Relaxed surfaces of Co3Pd4 (C2/m)

Miller indices refer to the conventional cell with roughly a = 8.6 Å, b = 3.7 Å, c = 6.1 Å, beta = 98.9°. A slab's termination, or an adsorbate's site, needn't be the most stable one. Unless it was free, the lattice is the bulk crystal's, which may come from another functional.

A (112) slab (12 Co and 16 Pd atoms, net moment 29.1 μB), relaxed in RPBE:
28
Lattice="4.7037 0 0 2.1593 9.4793 0 0 0 20.9578" pbc="T T F"
Pd 3.89 1.308 7.125
Pd 3.815 4.082 7.141
Pd 1.453 5.448 7.095
Pd 3.684 9.353 7.112
Co 1.53 2.753 7.334
Co 3.876 6.722 7.318
Co 6.081 8.132 7.315
Co 2.293 4.052 9.335
Co 4.567 5.399 9.309
Pd 2.199 6.717 9.338
Co 6.843 9.476 9.299
Pd 2.253 1.373 9.409
Pd 4.611 2.721 9.419
Pd 4.577 8.079 9.401
Pd 5.442 4.098 11.538
Pd 3.096 5.447 11.549
Pd 3.15 0.102 11.62
Co 0.782 1.42 11.649
Co 3.056 2.767 11.623
Pd 2.931 8.219 11.557
Co 5.368 6.823 11.659
Co 1.473 0.097 13.64
Co 3.819 4.066 13.624
Co 6.131 8.166 13.642
Pd 1.534 2.738 13.817
Pd 1.459 5.511 13.833
Pd 3.824 6.946 13.846
Pd 3.896 1.371 13.863

A (112) slab with C added as an adsorbate (1 C, 24 Co and 32 Pd atoms, net moment 56.1 μB), relaxed in RPBE with the first 28 atoms held:
57
Lattice="9.4074 0 0 2.1593 9.4793 0 0 0 20.9578" pbc="T T F"
Pd 1.453 5.448 5.845
Pd 6.157 5.448 5.845
Pd 3.89 1.308 5.875
Pd 8.594 1.308 5.875
Pd 3.815 4.082 5.891
Pd 8.519 4.082 5.891
Pd 3.684 9.353 5.862
Pd 8.388 9.353 5.862
Co 1.53 2.753 6.084
Co 6.233 2.753 6.084
Co 3.876 6.722 6.068
Co 8.579 6.722 6.068
Co 6.081 8.132 6.065
Co 10.784 8.132 6.065
Co 6.843 9.476 8.049
Co 11.547 9.476 8.049
Co 2.293 4.052 8.085
Co 6.996 4.052 8.085
Co 4.567 5.399 8.059
Co 9.27 5.399 8.059
Pd 2.199 6.717 8.088
Pd 6.903 6.717 8.088
Pd 2.253 1.373 8.159
Pd 6.956 1.373 8.159
Pd 4.611 2.721 8.169
Pd 9.315 2.721 8.169
Pd 4.577 8.079 8.151
Pd 9.281 8.079 8.151
Pd 5.436 4.081 10.283
Pd 10.154 4.126 10.281
Pd 7.79 5.439 10.287
Pd 3.122 5.466 10.324
Pd 2.901 8.215 10.293
Pd 7.668 8.208 10.289
Pd 3.142 0.071 10.379
Pd 7.864 0.133 10.364
Co 5.451 1.399 10.396
Co 0.762 1.455 10.351
Co 3.061 2.754 10.383
Co 7.755 2.775 10.377
Co 5.385 6.798 10.376
Co 10.065 6.82 10.405
Co 6.235 0.034 12.395
Co 1.222 0.167 12.392
Co 3.79 4.005 12.372
Co 8.49 4.066 12.366
Co 6.318 8.033 12.41
Co 10.738 8.196 12.381
Pd 8.479 1.456 12.642
Pd 6.098 2.693 12.569
Pd 1.468 2.772 12.555
Pd 6.142 5.44 12.566
Pd 1.548 5.53 12.587
Pd 8.573 6.814 12.617
Pd 3.799 1.232 12.74
Pd 3.876 7.061 12.662
C 4.895 8.915 12.971
